Relaxed structures from a DFT study of Li in place of Al at the 180° domain wall on (10-10) in wurtzite AlN

They can include metastable forms and reference structures, such as a clean host or a free molecule. Learned potentials proposed many of the starting structures, and made any amorphous part.

The defect with the wall at one place (Al107LiN108, charge -2), relaxed in r2SCAN+rVV10:
216
Lattice="9.9454 0 0 0 9.3111 0 -0.0006 1.5534 24.2525" pbc="T T T"
N 2.72 2.242 0.945
Al 4.639 2.242 0.937
N 7.691 2.242 0.945
Al 9.611 2.242 0.94
N 2.721 5.346 0.947
Al 4.64 5.346 0.94
N 7.69 5.346 0.947
Al 9.61 5.346 0.946
N 2.72 8.449 0.945
Al 4.639 8.449 0.937
N 7.691 8.449 0.945
Al 9.611 8.45 0.94
N 0.248 0.69 1.82
Al 2.136 0.69 1.796
N 5.221 0.69 1.817
Al 7.109 0.69 1.796
N 0.248 3.793 1.822
Al 2.136 3.793 1.797
N 5.221 3.793 1.819
Al 7.109 3.793 1.797
N 0.248 6.898 1.822
Al 2.136 6.898 1.797
N 5.221 6.898 1.819
Al 7.109 6.898 1.797
N 2.726 0.691 3.603
Al 4.623 0.69 3.606
N 7.698 0.69 3.604
Al 9.595 0.691 3.607
N 2.726 3.793 3.604
Al 4.623 3.793 3.607
N 7.699 3.793 3.605
Al 9.595 3.793 3.608
N 2.726 6.898 3.604
Al 4.623 6.898 3.607
N 7.699 6.898 3.605
Al 9.595 6.898 3.608
N 0.239 2.242 4.5
Al 2.136 2.242 4.49
N 5.212 2.242 4.499
Al 7.109 2.242 4.491
N 0.239 5.345 4.499
Al 2.136 5.345 4.489
N 5.212 5.346 4.498
Al 7.109 5.346 4.49
N 5.212 8.45 4.498
Al 7.109 8.45 4.49
N 0.239 8.45 4.499
Al 2.136 8.45 4.489
N 2.734 2.242 6.284
Al 4.622 2.242 6.3
N 7.706 2.242 6.285
Al 9.595 2.242 6.301
N 2.735 5.345 6.283
Al 4.622 5.345 6.3
N 7.707 5.346 6.285
Al 9.595 5.345 6.299
N 2.735 8.451 6.283
Al 4.622 8.45 6.3
N 7.707 8.45 6.285
Al 9.595 8.45 6.299
N 0.232 0.69 7.157
Al 2.151 0.691 7.158
N 5.205 0.691 7.158
Al 7.124 0.691 7.16
N 0.232 3.794 7.157
Al 2.151 3.794 7.158
N 5.205 3.794 7.158
Al 7.124 3.794 7.16
N 0.234 6.898 7.151
Al 2.153 6.898 7.154
N 5.205 6.898 7.156
Al 7.124 6.898 7.158
Al 0.331 0.691 9.046
N 2.252 0.691 9.026
Al 5.304 0.691 9.047
N 7.224 0.691 9.029
Al 0.331 3.794 9.046
N 2.252 3.794 9.026
Al 5.304 3.794 9.047
N 7.224 3.794 9.029
Al 0.332 6.898 9.038
N 2.253 6.898 9.022
Al 5.305 6.898 9.044
N 7.223 6.898 9.026
Al 2.829 2.243 9.907
N 4.718 2.243 9.901
Al 7.805 2.243 9.91
N 9.691 2.243 9.897
Al 2.832 5.347 9.902
N 4.719 5.347 9.898
Al 7.804 5.346 9.906
N 9.692 5.35 9.89
Al 2.832 8.449 9.902
N 4.719 8.449 9.898
Al 7.804 8.45 9.906
N 9.692 8.446 9.89
Al 0.334 2.243 11.719
N 2.233 2.243 11.686
Al 5.313 2.243 11.715
N 7.208 2.243 11.692
Al 5.314 5.346 11.711
N 7.207 5.347 11.686
Al 0.342 5.35 11.704
N 2.238 5.35 11.682
Al 0.342 8.446 11.704
N 2.238 8.446 11.682
N 7.207 8.449 11.686
Al 5.314 8.451 11.711
Al 2.814 3.795 12.601
N 4.714 3.797 12.577
Al 7.801 3.795 12.609
N 9.694 3.811 12.558
Al 2.819 6.898 12.6
N 4.718 6.898 12.584
Al 7.793 6.898 12.6
N 9.692 6.898 12.578
Al 2.814 10.002 12.601
N 4.714 9.999 12.577
Al 7.801 10.002 12.609
N 9.694 9.985 12.558
Al 0.32 3.772 14.402
N 2.228 3.801 14.369
Al 5.301 3.792 14.392
N 7.185 3.806 14.374
Al 0.328 6.898 14.397
N 2.228 6.898 14.374
Al 5.302 6.898 14.397
N 7.198 6.898 14.375
Al 0.32 10.025 14.402
N 2.228 9.996 14.369
Al 5.301 10.004 14.392
N 7.185 9.991 14.374
N 9.641 2.243 15.14
N 4.714 2.243 15.249
Al 2.793 2.243 15.307
Al 7.818 2.243 15.291
Al 2.804 5.34 15.287
N 4.704 5.348 15.274
Al 7.79 5.342 15.286
N 9.684 5.35 15.267
N 4.704 8.448 15.274
N 9.684 8.447 15.267
Al 2.804 8.456 15.287
Al 7.79 8.455 15.286
Li 0.325 2.243 17.07
N 2.368 2.243 17.07
Al 5.256 2.243 17.072
N 7.166 2.243 17.069
Al 0.316 5.317 17.087
Al 5.299 5.345 17.077
N 2.227 5.351 17.069
N 7.184 5.353 17.064
N 2.227 8.446 17.068
N 7.184 8.444 17.064
Al 0.316 8.48 17.087
Al 5.299 8.452 17.077
Al 2.794 3.773 17.95
Al 2.794 10.024 17.95
N 4.716 3.815 17.982
Al 7.821 3.786 17.956
N 9.644 3.894 18.031
Al 2.804 6.899 17.957
N 4.705 6.899 17.972
Al 7.806 6.899 17.951
N 9.695 6.899 17.957
N 9.644 9.903 18.031
N 4.716 9.982 17.982
Al 7.821 10.011 17.956
Al 0.319 3.795 19.727
Al 0.32 6.899 19.744
Al 0.319 10.002 19.727
N 2.23 3.799 19.774
Al 5.302 3.797 19.752
N 7.188 3.793 19.776
N 2.226 6.899 19.765
Al 5.306 6.899 19.751
N 7.206 6.899 19.761
N 2.23 9.999 19.774
Al 5.302 10.001 19.752
N 7.188 10.004 19.776
Al 2.814 2.243 20.632
Al 7.8 2.243 20.634
Al 2.818 5.345 20.637
Al 7.809 5.341 20.632
Al 2.818 8.452 20.637
Al 7.809 8.456 20.632
N 4.711 2.243 20.665
N 9.69 2.243 20.673
N 4.716 5.352 20.667
N 9.697 5.356 20.687
N 4.716 8.445 20.667
N 9.697 8.442 20.687
Al 0.342 2.243 22.441
Al 5.316 2.243 22.44
Al 5.318 5.348 22.444
Al 5.318 8.45 22.444
N 2.231 2.243 22.456
N 7.203 2.243 22.456
Al 0.345 5.35 22.451
N 2.234 5.349 22.458
N 7.204 5.348 22.453
Al 0.345 8.448 22.451
N 2.234 8.449 22.458
N 7.204 8.449 22.453
Al 2.817 3.795 23.302
N 4.737 3.795 23.325
Al 7.793 3.795 23.302
N 9.712 3.795 23.332
Al 2.82 6.899 23.306
N 4.739 6.899 23.329
Al 7.795 6.899 23.303
N 9.714 6.899 23.341
Al 2.817 10.003 23.302
N 4.737 10.002 23.325
Al 7.793 10.002 23.302
N 9.712 10.003 23.332

The defect with the wall at one place (Al107LiN108, charge -2), relaxed in r2SCAN+rVV10:
216
Lattice="9.9454 0 0 0 9.3111 0 -0.0006 1.5534 24.2525" pbc="T T T"
N 2.717 2.241 0.934
N 7.687 2.241 0.93
Al 9.608 2.241 0.946
N 2.716 5.345 0.937
N 7.688 5.345 0.934
N 2.716 8.448 0.937
N 7.688 8.448 0.934
Al 4.635 2.241 0.952
Al 4.636 5.345 0.955
Al 9.609 5.345 0.954
Al 4.636 8.448 0.955
Al 9.609 8.448 0.954
N 0.248 0.693 1.798
Al 2.136 0.69 1.814
N 5.221 0.69 1.806
Al 7.109 0.69 1.81
N 0.248 3.789 1.798
Al 2.136 3.793 1.814
N 5.221 3.792 1.806
Al 7.108 3.792 1.811
N 0.249 6.897 1.805
Al 2.135 6.897 1.818
N 5.222 6.897 1.809
Al 7.111 6.897 1.815
N 2.733 0.69 3.594
Al 4.626 0.689 3.619
N 7.702 0.693 3.59
Al 9.598 0.694 3.612
N 2.733 3.792 3.594
Al 4.626 3.794 3.619
N 7.702 3.789 3.59
Al 9.598 3.789 3.612
N 2.732 6.897 3.599
Al 4.627 6.897 3.623
N 7.707 6.897 3.594
Al 9.606 6.897 3.627
N 0.248 2.241 4.486
Al 2.147 2.241 4.508
N 5.222 2.241 4.492
Al 7.121 2.241 4.508
N 0.246 5.328 4.466
Al 2.139 5.345 4.517
N 5.226 5.343 4.485
Al 7.126 5.345 4.51
Al 2.139 8.449 4.517
Al 7.126 8.449 4.51
N 0.246 8.466 4.466
N 5.226 8.451 4.485
N 2.742 2.241 6.283
Al 4.638 2.241 6.305
N 7.712 2.241 6.282
Al 9.612 2.241 6.305
N 2.755 5.334 6.282
Al 4.639 5.347 6.3
N 7.712 5.339 6.277
Al 9.62 5.368 6.31
Al 4.639 8.447 6.3
Al 9.62 8.426 6.31
N 2.755 8.46 6.282
N 7.712 8.455 6.277
N 0.299 6.897 7.047
N 0.256 0.693 7.175
Al 2.149 0.685 7.194
N 5.236 0.691 7.183
Al 7.136 0.683 7.195
N 0.256 3.789 7.175
Al 2.149 3.798 7.194
N 5.236 3.791 7.183
Al 7.136 3.799 7.195
Al 2.122 6.897 7.2
N 5.226 6.897 7.157
Al 7.147 6.897 7.215
N 2.755 0.696 8.972
Al 4.641 0.689 8.985
N 7.713 0.694 8.977
Al 9.623 0.66 8.995
N 2.755 3.787 8.972
Al 4.641 3.795 8.985
N 7.713 3.789 8.977
Al 9.623 3.823 8.995
N 2.774 6.897 8.977
Al 4.684 6.897 8.98
N 7.572 6.897 8.978
Li 9.614 6.897 8.978
N 0.245 2.242 9.865
Al 2.134 2.242 9.859
N 5.235 2.242 9.88
Al 7.136 2.242 9.865
N 0.296 5.246 9.939
N 5.224 5.325 9.891
Al 2.119 5.354 9.864
Al 7.146 5.367 9.858
Al 2.119 8.44 9.865
Al 7.146 8.427 9.858
N 0.296 8.548 9.939
N 5.224 8.47 9.891
Al 9.621 5.345 11.635
Al 9.621 8.45 11.635
N 2.734 2.242 11.669
Al 4.634 2.242 11.659
N 7.713 2.242 11.674
Al 9.619 2.242 11.653
N 2.751 5.347 11.685
Al 4.638 5.344 11.661
N 7.71 5.342 11.682
N 2.751 8.447 11.685
Al 4.638 8.451 11.661
N 7.71 8.453 11.682
Al 2.131 3.799 12.54
Al 7.122 3.795 12.546
Al 2.139 6.897 12.542
Al 7.126 6.897 12.541
Al 2.131 9.995 12.54
Al 7.122 9.999 12.545
N 0.243 3.785 12.596
N 5.224 3.788 12.576
N 0.249 6.897 12.582
N 5.229 6.897 12.573
N 0.243 10.01 12.596
N 5.224 10.006 12.576
Al 4.624 6.897 14.349
Al 9.598 6.897 14.349
N 2.735 3.792 14.361
Al 4.622 3.793 14.352
N 7.705 3.792 14.366
Al 9.595 3.791 14.359
N 2.737 6.897 14.365
N 7.709 6.897 14.364
N 2.735 10.003 14.361
Al 4.622 10.002 14.352
N 7.705 10.003 14.366
Al 9.595 10.004 14.359
N 0.225 2.242 15.249
Al 2.144 2.242 15.212
N 5.2 2.242 15.238
Al 7.12 2.242 15.215
N 0.227 5.346 15.24
Al 2.147 5.345 15.21
N 5.202 5.345 15.234
Al 7.122 5.346 15.211
N 0.227 8.449 15.24
Al 2.147 8.45 15.21
N 5.202 8.45 15.234
Al 7.122 8.449 15.211
Al 0.33 2.242 17.107
N 2.25 2.242 17.108
Al 5.3 2.242 17.101
N 7.219 2.242 17.108
Al 0.329 5.346 17.101
N 2.249 5.346 17.106
Al 5.301 5.346 17.098
N 7.22 5.346 17.106
Al 0.329 8.45 17.101
N 2.249 8.45 17.106
Al 5.301 8.45 17.098
N 7.22 8.45 17.105
Al 2.831 3.794 17.958
N 4.719 3.795 17.98
Al 7.804 3.794 17.958
N 9.691 3.795 17.983
Al 2.831 6.898 17.956
N 4.719 6.898 17.978
Al 7.804 6.898 17.957
N 9.692 6.898 17.981
Al 2.831 10.001 17.958
N 4.719 10.001 17.979
Al 7.804 10.001 17.958
N 9.691 10 17.983
Al 0.344 3.795 19.769
N 2.241 3.794 19.766
Al 5.317 3.795 19.768
N 7.213 3.794 19.765
Al 0.345 6.898 19.768
N 2.241 6.898 19.765
Al 5.317 6.898 19.767
N 7.214 6.898 19.764
Al 0.345 10.001 19.769
N 2.241 10.001 19.765
Al 5.317 10.001 19.767
N 7.213 10.001 19.765
Al 2.831 2.242 20.651
N 4.727 2.242 20.659
Al 7.804 2.242 20.65
N 9.7 2.242 20.659
Al 2.831 5.347 20.651
N 4.727 5.347 20.659
Al 7.804 5.347 20.65
N 9.7 5.347 20.66
Al 2.831 8.45 20.651
N 4.728 8.45 20.66
Al 7.804 8.45 20.651
N 9.7 8.449 20.661
N 2.233 2.242 22.445
N 7.205 2.242 22.443
N 2.233 5.347 22.445
N 7.205 5.347 22.443
N 2.233 8.45 22.446
N 7.205 8.45 22.445
Al 0.345 2.242 22.46
Al 5.317 2.242 22.46
Al 0.345 5.347 22.46
Al 5.317 5.347 22.46
Al 0.345 8.45 22.461
Al 5.318 8.45 22.461
Al 2.816 3.794 23.318
N 4.735 3.794 23.317
Al 7.787 3.794 23.315
N 9.706 3.794 23.312
Al 2.815 6.898 23.32
N 4.735 6.898 23.319
Al 7.788 6.898 23.319
N 9.707 6.898 23.317
Al 2.815 10.002 23.32
N 4.735 10.002 23.319
Al 7.788 10.002 23.318
N 9.707 10.002 23.317

The defect with the wall at one place (Al107LiN108, charge -2), relaxed in r2SCAN+rVV10:
216
Lattice="9.9454 0 0 0 9.3111 0 -0.0006 1.5534 24.2525" pbc="T T T"
N 2.713 2.242 0.935
Al 4.633 2.242 0.947
N 7.685 2.242 0.936
Al 9.605 2.241 0.947
N 2.713 5.347 0.935
Al 4.633 5.347 0.947
N 7.685 5.347 0.936
Al 9.605 5.347 0.947
N 2.713 8.45 0.936
Al 4.633 8.45 0.947
N 7.685 8.45 0.937
Al 9.605 8.45 0.948
N 0.243 0.69 1.81
Al 2.131 0.69 1.806
N 5.216 0.69 1.81
Al 7.104 0.69 1.807
N 0.243 3.794 1.804
Al 2.131 3.794 1.803
N 5.215 3.794 1.807
Al 7.103 3.794 1.804
N 0.243 6.898 1.81
Al 2.131 6.898 1.806
N 5.216 6.898 1.81
Al 7.103 6.898 1.807
N 2.722 0.69 3.595
Al 4.619 0.69 3.616
N 7.695 0.69 3.597
Al 9.592 0.689 3.617
N 2.723 3.794 3.591
Al 4.619 3.794 3.612
N 7.694 3.794 3.594
Al 9.591 3.794 3.608
N 2.722 6.898 3.595
Al 4.619 6.899 3.616
N 7.695 6.898 3.597
Al 9.592 6.899 3.617
N 0.237 2.246 4.481
Al 2.132 2.244 4.496
N 5.211 2.244 4.487
Al 7.107 2.243 4.499
N 0.237 5.342 4.481
Al 2.132 5.345 4.496
N 5.211 5.345 4.487
Al 7.107 5.346 4.499
N 0.234 8.45 4.491
Al 2.129 8.45 4.5
N 5.212 8.45 4.49
Al 7.109 8.45 4.505
N 2.736 2.247 6.272
Al 4.62 2.244 6.304
N 7.704 2.244 6.278
Al 9.595 2.244 6.3
N 2.736 5.341 6.272
Al 4.62 5.345 6.304
N 7.704 5.345 6.278
Al 9.595 5.345 6.3
N 2.734 8.45 6.275
Al 4.618 8.45 6.307
N 7.706 8.45 6.286
Al 9.597 8.45 6.325
N 0.244 0.706 7.127
N 5.201 0.693 7.144
N 0.231 3.794 7.146
N 0.244 6.883 7.127
N 5.201 6.896 7.144
Al 2.148 0.694 7.161
Al 7.123 0.692 7.174
Al 2.147 3.794 7.162
N 5.205 3.794 7.152
Al 7.124 3.795 7.167
Al 2.148 6.894 7.161
Al 7.123 6.897 7.174
N 2.253 0.696 9.015
Al 5.29 0.69 9.046
N 7.193 0.703 9.03
Al 0.324 3.795 9.049
N 2.246 3.795 9.023
N 7.215 3.795 9.028
N 2.253 6.893 9.015
Al 5.29 6.899 9.046
N 7.193 6.886 9.03
Al 0.321 0.669 9.05
Al 5.297 3.795 9.05
Al 0.321 6.92 9.05
N 9.636 8.45 9.752
Al 2.814 2.237 9.905
N 4.703 2.246 9.902
Al 7.8 2.237 9.905
N 9.685 2.245 9.89
N 4.703 5.343 9.902
N 9.685 5.345 9.89
Al 2.814 5.352 9.905
Al 7.8 5.352 9.905
Al 2.805 8.45 9.925
N 4.713 8.45 9.877
Al 7.822 8.45 9.906
Al 0.323 2.213 11.714
N 2.23 2.247 11.691
Al 5.306 2.242 11.706
N 7.189 2.25 11.688
N 2.23 5.342 11.691
Al 5.305 5.348 11.706
N 7.189 5.34 11.688
Al 0.323 5.377 11.714
Li 0.329 8.45 11.693
N 2.369 8.45 11.691
Al 5.262 8.45 11.701
N 7.17 8.45 11.693
Al 2.803 3.795 12.58
N 4.707 3.795 12.596
Al 7.806 3.795 12.575
N 9.696 3.795 12.579
Al 2.793 6.921 12.572
N 4.717 6.878 12.606
Al 7.821 6.908 12.579
Al 2.793 9.979 12.572
N 4.717 10.023 12.606
Al 7.821 9.993 12.579
N 9.646 6.8 12.652
N 9.646 10.1 12.652
Al 0.319 6.899 14.348
Al 0.319 10.002 14.348
Al 0.32 3.795 14.367
N 2.225 3.795 14.389
Al 5.306 3.795 14.374
N 7.205 3.795 14.385
N 2.228 6.895 14.397
Al 5.302 6.897 14.375
N 7.187 6.901 14.4
N 2.228 10.006 14.397
Al 5.302 10.004 14.375
N 7.187 10.001 14.4
Al 2.811 2.241 15.266
N 4.712 2.248 15.29
Al 7.803 2.237 15.261
N 9.693 2.252 15.309
Al 2.811 5.349 15.266
N 4.712 5.342 15.29
N 9.693 5.338 15.31
Al 7.803 5.353 15.261
Al 2.808 8.45 15.261
N 4.707 8.45 15.288
Al 7.794 8.451 15.263
N 9.687 8.45 15.296
Al 0.336 2.246 17.068
N 2.236 2.245 17.085
Al 5.309 2.244 17.061
N 7.205 2.245 17.079
Al 0.336 5.344 17.068
N 2.236 5.345 17.085
Al 5.309 5.346 17.061
N 7.205 5.346 17.079
Al 0.334 8.451 17.058
N 2.233 8.451 17.083
Al 5.307 8.451 17.057
N 7.204 8.451 17.082
Al 2.826 3.795 17.96
N 4.723 3.795 17.978
Al 7.799 3.795 17.956
N 9.695 3.795 17.989
Al 2.823 6.899 17.956
N 4.721 6.899 17.974
Al 7.798 6.899 17.955
N 9.694 6.899 17.981
Al 2.823 10.002 17.956
N 4.721 10.003 17.974
Al 7.798 10.003 17.955
N 9.694 10.002 17.981
Al 0.339 3.795 19.761
N 2.239 3.795 19.769
Al 5.312 3.795 19.755
N 7.21 3.795 19.766
Al 0.338 6.899 19.756
N 2.238 6.899 19.767
Al 5.311 6.899 19.753
N 7.21 6.899 19.765
Al 0.338 10.002 19.756
N 2.238 10.003 19.766
Al 5.311 10.003 19.753
N 7.21 10.003 19.765
Al 2.83 2.243 20.646
Al 7.803 2.243 20.645
Al 2.83 5.348 20.646
Al 7.803 5.347 20.645
Al 2.83 8.451 20.645
Al 7.802 8.451 20.644
N 4.725 2.243 20.661
N 9.698 2.242 20.665
N 4.725 5.348 20.661
N 9.698 5.348 20.665
N 4.725 8.451 20.66
N 9.697 8.451 20.663
N 2.231 2.243 22.447
N 7.204 2.243 22.447
N 2.231 5.348 22.447
N 7.204 5.347 22.447
N 2.231 8.451 22.446
N 7.204 8.451 22.446
Al 0.343 2.243 22.455
Al 5.316 2.243 22.453
Al 0.343 5.348 22.455
Al 5.316 5.348 22.453
Al 0.343 8.451 22.454
Al 5.316 8.451 22.452
Al 2.814 3.795 23.311
N 4.734 3.795 23.319
Al 7.787 3.795 23.312
N 9.706 3.795 23.321
Al 2.814 6.9 23.311
N 4.734 6.9 23.32
Al 7.787 6.9 23.312
N 9.706 6.9 23.321
Al 2.814 10.003 23.312
N 4.734 10.003 23.32
Al 7.787 10.003 23.312
N 9.706 10.002 23.322

The defect with the wall at one place (Al107LiN108, charge -2), relaxed in r2SCAN+rVV10:
216
Lattice="9.9454 0 0 0 9.3111 0 -0.0006 1.5534 24.2525" pbc="T T T"
N 2.708 2.241 0.935
Al 4.627 2.242 0.947
N 7.679 2.241 0.935
Al 9.6 2.241 0.946
N 2.708 5.346 0.935
Al 4.627 5.346 0.947
N 7.679 5.346 0.935
Al 9.6 5.347 0.946
N 2.708 8.449 0.936
Al 4.628 8.449 0.948
N 7.68 8.449 0.936
Al 9.6 8.449 0.947
N 0.237 0.69 1.809
Al 2.125 0.69 1.806
N 5.21 0.69 1.811
Al 7.098 0.69 1.806
N 0.237 3.794 1.804
Al 2.125 3.794 1.804
N 5.209 3.794 1.81
Al 7.097 3.794 1.804
N 0.237 6.898 1.809
Al 2.125 6.898 1.806
N 5.209 6.898 1.811
Al 7.098 6.898 1.806
N 2.714 0.69 3.595
Al 4.609 0.69 3.615
N 7.686 0.69 3.596
Al 9.583 0.69 3.614
N 2.714 3.794 3.593
Al 4.609 3.794 3.614
N 7.685 3.794 3.593
Al 9.581 3.794 3.605
N 2.714 6.898 3.595
Al 4.609 6.898 3.615
N 7.686 6.898 3.596
Al 9.583 6.898 3.614
N 0.227 2.247 4.48
Al 2.126 2.243 4.502
N 5.2 2.243 4.49
Al 7.098 2.242 4.502
N 0.227 5.341 4.48
Al 2.126 5.346 4.502
N 5.2 5.345 4.49
Al 7.098 5.346 4.502
N 0.227 8.45 4.487
Al 2.125 8.45 4.505
N 5.201 8.45 4.492
Al 7.101 8.45 4.507
N 2.716 2.243 6.278
Al 4.612 2.241 6.303
N 7.684 2.245 6.279
Al 9.584 2.247 6.291
N 2.716 5.345 6.278
Al 4.612 5.348 6.303
N 7.684 5.344 6.279
Al 9.584 5.342 6.291
N 2.715 8.45 6.281
Al 4.612 8.45 6.305
N 7.689 8.45 6.284
Al 9.591 8.45 6.307
N 0.226 0.708 7.147
N 0.226 6.881 7.147
Al 2.117 0.689 7.196
N 5.205 0.692 7.175
Al 7.101 0.69 7.197
N 0.228 3.794 7.169
Al 2.124 3.794 7.188
N 5.202 3.794 7.179
Al 7.097 3.794 7.19
Al 2.117 6.899 7.196
N 5.205 6.897 7.175
Al 7.101 6.899 7.197
N 2.729 0.695 8.959
Al 4.605 0.683 8.997
N 7.698 0.696 8.969
Al 9.599 0.674 8.992
N 2.725 3.794 8.964
Al 4.609 3.794 8.996
N 7.697 3.794 8.966
Al 9.59 3.794 8.994
N 2.729 6.893 8.959
Al 4.605 6.905 8.997
N 7.698 6.892 8.969
Al 9.599 6.914 8.992
N 0.246 8.45 9.72
N 0.225 2.247 9.833
Al 2.137 2.235 9.845
N 5.196 2.243 9.843
N 0.225 5.342 9.833
N 5.196 5.346 9.843
Al 2.137 5.354 9.845
N 5.221 8.45 9.823
Al 7.119 2.24 9.852
Al 7.119 5.349 9.852
Al 2.083 8.45 9.882
Al 7.139 8.45 9.878
Al 0.318 2.214 11.735
N 2.252 2.248 11.711
Al 5.3 2.243 11.734
N 7.205 2.248 11.719
N 2.252 5.341 11.711
Al 5.299 5.346 11.734
N 7.205 5.341 11.719
Al 0.318 5.375 11.735
Li 0.29 8.45 11.73
N 2.47 8.45 11.661
Al 5.209 8.45 11.719
N 7.163 8.45 11.744
Al 2.818 3.795 12.572
N 4.709 3.795 12.6
Al 7.819 3.795 12.57
N 9.699 3.795 12.58
Al 2.813 6.915 12.559
N 4.719 6.87 12.618
Al 7.833 6.909 12.577
Al 2.813 9.986 12.559
N 4.719 10.03 12.618
Al 7.833 9.991 12.577
N 9.655 6.806 12.654
N 9.655 10.094 12.654
Al 0.332 3.795 14.37
N 2.234 3.795 14.386
Al 5.317 3.795 14.38
N 7.214 3.795 14.386
Al 0.331 6.9 14.351
N 2.238 6.897 14.39
Al 5.316 6.896 14.382
N 7.199 6.899 14.404
Al 0.331 10.001 14.351
N 2.238 10.003 14.39
Al 5.316 10.005 14.382
N 7.199 10.002 14.404
Al 2.819 2.24 15.262
N 4.72 2.248 15.292
Al 7.81 2.238 15.262
N 9.702 2.252 15.308
Al 2.818 5.35 15.262
N 4.72 5.341 15.292
N 9.702 5.338 15.308
Al 7.81 5.352 15.262
Al 2.817 8.45 15.258
N 4.717 8.45 15.289
Al 7.803 8.45 15.264
N 9.696 8.45 15.296
Al 0.343 2.246 17.068
N 2.242 2.244 17.082
Al 5.315 2.244 17.063
N 7.212 2.245 17.08
Al 0.343 5.344 17.068
N 2.242 5.346 17.082
Al 5.315 5.346 17.063
N 7.212 5.345 17.081
Al 0.341 8.45 17.059
N 2.24 8.45 17.08
Al 5.314 8.45 17.059
N 7.21 8.45 17.084
Al 2.83 3.795 17.958
N 4.727 3.795 17.979
Al 7.804 3.795 17.957
N 9.701 3.795 17.988
Al 2.828 6.899 17.955
N 4.726 6.899 17.975
Al 7.803 6.898 17.955
N 9.7 6.899 17.98
Al 2.828 10.002 17.955
N 4.726 10.003 17.975
Al 7.803 10.003 17.955
N 9.7 10.002 17.98
Al 0.342 3.795 19.761
N 2.241 3.795 19.768
Al 5.315 3.795 19.756
N 7.213 3.795 19.767
Al 0.341 6.899 19.756
N 2.241 6.899 19.765
Al 5.314 6.899 19.754
N 7.213 6.898 19.765
Al 0.341 10.002 19.756
N 2.241 10.003 19.765
Al 5.314 10.002 19.754
N 7.213 10.003 19.765
Al 2.831 2.243 20.645
Al 7.804 2.243 20.645
Al 2.831 5.348 20.645
Al 7.804 5.347 20.645
Al 2.831 8.451 20.644
Al 7.804 8.451 20.644
N 4.726 2.243 20.661
N 9.699 2.242 20.664
N 4.726 5.348 20.661
N 9.699 5.348 20.665
N 4.726 8.451 20.66
N 9.699 8.451 20.663
N 2.23 2.243 22.446
N 7.202 2.243 22.446
N 2.23 5.347 22.446
N 7.202 5.347 22.446
N 2.23 8.451 22.445
N 7.202 8.451 22.445
Al 0.342 2.243 22.455
Al 5.314 2.243 22.453
Al 0.342 5.348 22.455
Al 5.314 5.347 22.453
Al 0.342 8.451 22.453
Al 5.314 8.451 22.453
Al 2.812 3.795 23.311
N 4.732 3.795 23.32
Al 7.784 3.795 23.311
N 9.704 3.795 23.32
Al 2.812 6.899 23.311
N 4.732 6.899 23.32
Al 7.784 6.899 23.311
N 9.704 6.9 23.32
Al 2.812 10.002 23.312
N 4.732 10.002 23.321
Al 7.784 10.003 23.311
N 9.704 10.002 23.321
